Relaxed structures from a DFT study of these cases:
- Ge in place of one Pt atom in the top plane of the Pt(111) surface
- Ge in place of one Pt atom 2.3 Å below the Pt(111) surface
- Ge in place of one Pt atom 4.6 Å below the Pt(111) surface

They can include metastable forms, forms that only their symmetry keeps from distorting, and reference structures, such as a clean host or a free molecule. Many lattices were held, and may come from another functional. Learned potentials proposed many of the starting structures, and made any amorphous part.

A slab (1 Ge and 41 Pt atoms), relaxed in rev-vdW-DF2 with the first 14 atoms held:
42
Lattice="7.3901 0 0 -3.695 6.4 0 0 0 24.9" pbc="T T F"
Pt 4.223 0.61 5.5
Pt -0.528 1.524 5.5
Pt 2.111 2.438 5.5
Pt 4.751 3.352 5.5
Pt 0 4.267 5.5
Pt 2.639 5.181 5.5
Pt -2.112 6.095 5.5
Pt 5.807 0.305 7.781
Pt 1.056 1.219 7.781
Pt 3.695 2.133 7.781
Pt -1.056 3.048 7.781
Pt 1.584 3.962 7.781
Pt 4.223 4.876 7.781
Pt -0.528 5.79 7.781
Pt 7.381 0.001 10.046
Pt 2.643 0.908 10.047
Pt 0.531 2.75 10.047
Pt 5.275 1.83 10.059
Pt 3.169 3.661 10.059
Pt -1.583 4.569 10.059
Pt 1.055 5.486 10.062
Pt 4.221 0.609 12.343
Pt -0.529 1.526 12.311
Pt 2.109 2.44 12.312
Pt 4.749 3.354 12.334
Pt 0.001 4.271 12.344
Pt 2.634 5.184 12.343
Pt -2.113 6.098 12.312
Pt 5.798 0.299 14.635
Pt 1.052 1.221 14.583
Pt 3.684 2.145 14.602
Pt -1.063 3.04 14.602
Pt 1.575 3.973 14.638
Pt 4.231 4.88 14.602
Pt -0.521 5.793 14.639
Pt 2.639 0.94 16.904
Pt 5.277 1.819 16.911
Pt 0.497 2.742 16.903
Pt 3.148 3.66 16.912
Pt -1.583 4.585 16.912
Ge 1.047 5.492 16.862
Pt 3.702 6.384 16.903

A slab (1 Ge and 41 Pt atoms), relaxed in rev-vdW-DF2 with the first 14 atoms held:
42
Lattice="7.3901 0 0 -3.695 6.4 0 0 0 24.9" pbc="T T F"
Pt 4.223 0.61 5.5
Pt -0.528 1.524 5.5
Pt 2.111 2.438 5.5
Pt 4.751 3.352 5.5
Pt 0 4.267 5.5
Pt 2.639 5.181 5.5
Pt -2.112 6.095 5.5
Pt 5.807 0.305 7.781
Pt 1.056 1.219 7.781
Pt 3.695 2.133 7.781
Pt -1.056 3.048 7.781
Pt 1.584 3.962 7.781
Pt 4.223 4.876 7.781
Pt -0.528 5.79 7.781
Pt 2.642 0.915 10.045
Pt 5.278 1.823 10.046
Pt 1.052 5.486 10.045
Pt 0.528 2.742 10.051
Pt 3.168 3.66 10.068
Pt -1.587 4.568 10.067
Pt -3.692 6.398 10.066
Pt 4.223 0.606 12.324
Pt -0.534 1.532 12.318
Pt 2.106 2.422 12.319
Pt 0.016 4.263 12.319
Pt 2.664 5.182 12.346
Pt -2.118 6.068 12.347
Pt 4.736 3.368 12.351
Pt 5.839 0.317 14.586
Pt 1.076 1.172 14.58
Pt 3.666 2.14 14.588
Pt -1.092 3.042 14.581
Pt 1.612 3.988 14.581
Pt -0.524 5.746 14.587
Ge 4.221 4.862 14.836
Pt 0.531 2.729 16.849
Pt 2.643 0.89 16.892
Pt 5.273 1.818 16.892
Pt 3.166 3.64 16.922
Pt -1.578 4.554 16.916
Pt 1.067 5.476 16.891
Pt 3.698 6.39 16.916

A slab (1 Ge and 41 Pt atoms), relaxed in rev-vdW-DF2 with the first 14 atoms held:
42
Lattice="7.3901 0 0 -3.695 6.4 0 0 0 24.9" pbc="T T F"
Pt 4.223 0.61 5.5
Pt -0.528 1.524 5.5
Pt 2.111 2.438 5.5
Pt 4.751 3.352 5.5
Pt 0 4.267 5.5
Pt 2.639 5.181 5.5
Pt -2.112 6.095 5.5
Pt 5.807 0.305 7.781
Pt 1.056 1.219 7.781
Pt 3.695 2.133 7.781
Pt -1.056 3.048 7.781
Pt 1.584 3.962 7.781
Pt 4.223 4.876 7.781
Pt -0.528 5.79 7.781
Pt -0.005 0.009 10.049
Pt 2.635 0.907 10.049
Pt 0.538 2.744 10.048
Pt 5.27 1.847 10.072
Pt 3.19 3.657 10.073
Pt -1.594 4.555 10.072
Pt 1.056 5.486 10.065
Pt 4.21 0.635 12.314
Pt -0.552 1.518 12.31
Pt 2.116 2.465 12.311
Pt -0.012 4.246 12.314
Pt 2.666 5.183 12.314
Pt -2.092 6.079 12.311
Ge 4.751 3.355 12.375
Pt 5.812 0.296 14.585
Pt 1.055 1.223 14.577
Pt 3.692 2.145 14.556
Pt -1.062 3.047 14.556
Pt 1.569 3.967 14.585
Pt 4.229 4.878 14.557
Pt -0.522 5.807 14.586
Pt -0.005 0.021 16.898
Pt 2.627 0.912 16.899
Pt 5.275 1.838 16.862
Pt 0.54 2.747 16.899
Pt 3.169 3.664 16.863
Pt -1.587 4.576 16.863
Pt 1.054 5.492 16.893
